Relaxed point defects in La2NiO4 (P42/ncm)

Each is one defect in a periodic cell, named by the atoms that it adds and removes. Nearby atoms may have rearranged, and its site needn't be the most stable one. Unless it was free, the lattice is the bulk crystal's, which may come from another functional.

One Ni vacancy (La32Ni15O64), relaxed in r2SCAN+U:
111
Lattice="0 -11.0975 0 -11.0975 0 0 -11.0975 -11.0975 -12.4342" pbc="T T T"
Ni -13.872 -16.646 -12.425
O -12.483 -15.266 -12.424
Ni -16.645 -13.873 -12.426
Ni -11.097 -13.883 -12.42
O -15.265 -12.484 -12.423
Ni -13.882 -11.098 -12.418
O -18.029 -18.03 -12.205
O -12.484 -18.03 -12.187
O -18.029 -12.485 -12.188
O -12.504 -12.505 -12.181
La -11.023 -11.026 -10.787
La -19.474 -19.475 -10.74
La -13.933 -19.486 -10.74
La -16.591 -16.592 -10.734
La -11.039 -16.603 -10.72
La -19.485 -13.934 -10.741
La -13.923 -13.924 -10.722
La -16.603 -11.04 -10.72
O -16.444 -19.625 -10.226
O -10.866 -19.618 -10.224
O -19.624 -16.444 -10.227
O -14.084 -16.444 -10.218
O -16.444 -14.086 -10.217
O -10.862 -14.113 -10.217
O -19.616 -10.867 -10.224
O -14.111 -10.864 -10.217
O -11.307 -11.311 -8.588
O -16.855 -16.855 -8.401
O -11.306 -16.924 -8.396
O -13.662 -13.665 -8.423
O -8.12 -13.662 -8.425
O -16.924 -11.308 -8.395
O -13.66 -8.119 -8.425
O -8.102 -8.101 -8.417
La -13.784 -16.726 -7.932
La -8.278 -16.692 -7.931
La -16.727 -13.786 -7.931
La -11.117 -13.684 -7.896
La -8.347 -11.158 -7.903
La -13.681 -11.119 -7.895
La -16.691 -8.278 -7.93
La -11.157 -8.347 -7.903
O -9.72 -15.274 -6.47
O -15.211 -15.211 -6.457
O -15.273 -9.721 -6.473
O -9.595 -9.598 -6.391
O -6.929 -15.266 -6.216
O -12.539 -15.212 -6.226
Ni -13.886 -13.886 -6.239
Ni -8.329 -13.867 -6.215
O -15.21 -12.54 -6.226
O -9.714 -12.482 -6.218
Ni -16.646 -11.098 -6.22
O -12.48 -9.715 -6.219
O -6.985 -9.655 -6.209
Ni -13.866 -8.329 -6.218
Ni -8.309 -8.31 -6.196
O -9.654 -6.985 -6.209
O -15.265 -6.929 -6.217
Ni -11.097 -5.549 -6.216
Ni -5.548 -5.549 -6.216
O -12.599 -12.6 -6.045
O -6.922 -12.474 -5.963
O -6.983 -6.984 -5.976
O -12.473 -6.922 -5.963
La -5.503 -13.916 -4.504
La -11.038 -13.848 -4.531
La -8.512 -11.078 -4.539
La -13.848 -11.038 -4.531
La -11.077 -8.515 -4.54
La -5.468 -8.412 -4.503
La -13.916 -5.504 -4.504
La -8.41 -5.469 -4.503
O -14.091 -14.092 -4.018
O -8.534 -14.074 -4.01
O -5.269 -10.888 -4.039
O -14.074 -8.536 -4.01
O -8.532 -8.534 -4.012
O -10.888 -5.271 -4.039
O -5.339 -5.34 -4.033
O -10.887 -10.888 -3.847
O -8.083 -11.332 -2.218
O -2.577 -11.329 -2.211
O -11.332 -8.086 -2.218
O -5.751 -8.112 -2.217
O -8.11 -5.752 -2.217
O -2.57 -5.752 -2.208
O -11.329 -2.577 -2.21
O -5.75 -2.57 -2.208
La -5.591 -11.156 -1.714
La -8.271 -8.273 -1.713
La -2.709 -8.263 -1.694
La -11.155 -5.593 -1.714
La -5.603 -5.605 -1.701
La -8.261 -2.709 -1.694
La -2.72 -2.72 -1.694
La -11.17 -11.17 -1.647
O -9.69 -9.691 -0.253
O -4.165 -9.711 -0.247
O -9.71 -4.166 -0.249
O -4.165 -4.166 -0.23
Ni -8.312 -11.098 -0.015
O -6.929 -9.712 -0.011
O -1.405 -9.692 0.001
Ni -11.097 -8.313 -0.013
Ni -5.549 -8.323 -0.01
O -9.711 -6.93 -0.012
O -4.165 -6.932 0
Ni -8.322 -5.55 -0.011
O -6.931 -4.166 -0.001
O -9.691 -1.406 0

One O vacancy (La32Ni16O63), relaxed in r2SCAN+U:
111
Lattice="0 -11.0975 0 -11.0975 0 0 -11.0975 -11.0975 -12.4342" pbc="T T T"
O -12.485 -20.808 -12.428
Ni -11.1 -19.413 -12.415
Ni -13.869 -11.105 -12.415
O -18.075 -18.092 -12.217
O -12.509 -18.048 -12.171
O -12.46 -12.471 -12.171
O -17.992 -12.426 -12.217
La -13.974 -19.483 -10.742
La -19.483 -19.442 -10.711
La -16.607 -16.607 -10.749
La -11.038 -16.579 -10.74
La -19.46 -13.911 -10.749
La -13.931 -13.939 -10.74
La -16.584 -11.076 -10.712
La -10.995 -11.035 -10.742
O -16.514 -19.676 -10.224
O -10.873 -19.637 -10.218
O -19.619 -16.432 -10.232
O -14.12 -16.433 -10.23
O -16.448 -14.086 -10.233
O -10.85 -14.085 -10.23
O -14.096 -10.881 -10.218
O -19.553 -10.842 -10.224
O -16.864 -16.863 -8.433
O -11.315 -16.85 -8.433
O -13.654 -13.669 -8.433
O -8.105 -13.655 -8.433
O -16.85 -11.342 -8.405
O -11.292 -11.324 -8.44
O -13.678 -8.097 -8.44
O -8.119 -8.079 -8.404
La -13.823 -16.701 -7.919
La -8.267 -16.693 -7.915
La -16.702 -13.825 -7.915
La -11.146 -13.817 -7.919
La -13.813 -11.163 -7.917
La -8.254 -11.156 -7.914
La -16.715 -8.265 -7.914
La -11.156 -8.258 -7.917
O -15.259 -15.264 -6.452
O -9.711 -15.254 -6.452
O -15.257 -9.713 -6.473
O -9.712 -9.707 -6.473
Ni -11.102 -16.642 -6.217
O -12.485 -15.259 -6.216
O -6.936 -15.259 -6.204
Ni -13.867 -13.876 -6.217
Ni -8.322 -13.868 -6.205
O -15.251 -12.492 -6.217
O -9.708 -12.482 -6.217
Ni -16.64 -11.104 -6.217
Ni -11.093 -11.096 -6.229
O -12.485 -9.71 -6.228
O -6.936 -9.711 -6.216
Ni -13.876 -8.324 -6.229
Ni -8.33 -8.317 -6.217
O -15.261 -6.938 -6.217
O -9.718 -6.928 -6.217
Ni -5.55 -5.553 -6.205
O -12.479 -12.485 -5.981
O -6.933 -12.487 -5.96
O -12.49 -6.936 -5.981
O -6.938 -6.934 -5.96
La -11.042 -13.92 -4.514
La -5.483 -13.931 -4.516
La -13.918 -11.042 -4.519
La -8.381 -11.029 -4.52
La -11.051 -8.379 -4.518
La -5.49 -8.392 -4.519
La -13.927 -5.5 -4.514
La -8.388 -5.49 -4.516
O -14.075 -14.089 -4
O -8.55 -14.066 -3.993
O -10.88 -10.88 -4
O -5.304 -10.894 -4.029
O -14.089 -8.541 -4
O -8.568 -8.526 -4.029
O -5.322 -5.355 -3.993
O -10.893 -5.332 -4
O -2.559 -11.295 -2.2
O -8.067 -11.23 -2.209
O -5.805 -8.191 -2.209
O -11.312 -8.126 -2.2
O -8.106 -5.772 -2.215
O -2.56 -5.796 -2.203
O -5.766 -2.551 -2.216
O -11.311 -2.527 -2.203
La -5.57 -11.16 -1.722
La -11.136 -11.136 -1.684
La -8.302 -8.261 -1.722
La -2.735 -8.284 -1.684
La -5.611 -5.651 -1.691
La -11.165 -5.608 -1.693
La -8.261 -2.672 -1.691
La -2.707 -2.715 -1.693
O -4.176 -4.187 -0.262
O -9.696 -4.137 -0.262
O -4.22 -9.752 -0.216
O -9.652 -9.669 -0.216
Ni -8.186 -10.961 0
Ni -5.685 -8.46 0
O -4.203 -6.978 0
O -9.752 -6.894 0
Ni -2.794 -5.569 0
Ni -8.33 -5.546 -0.018
O -6.936 -4.162 -0.004
O -1.387 -4.162 0.001
Ni -11.078 -2.755 0
Ni -5.541 -2.777 -0.019
O -4.12 -1.429 0
O -9.669 -1.346 0
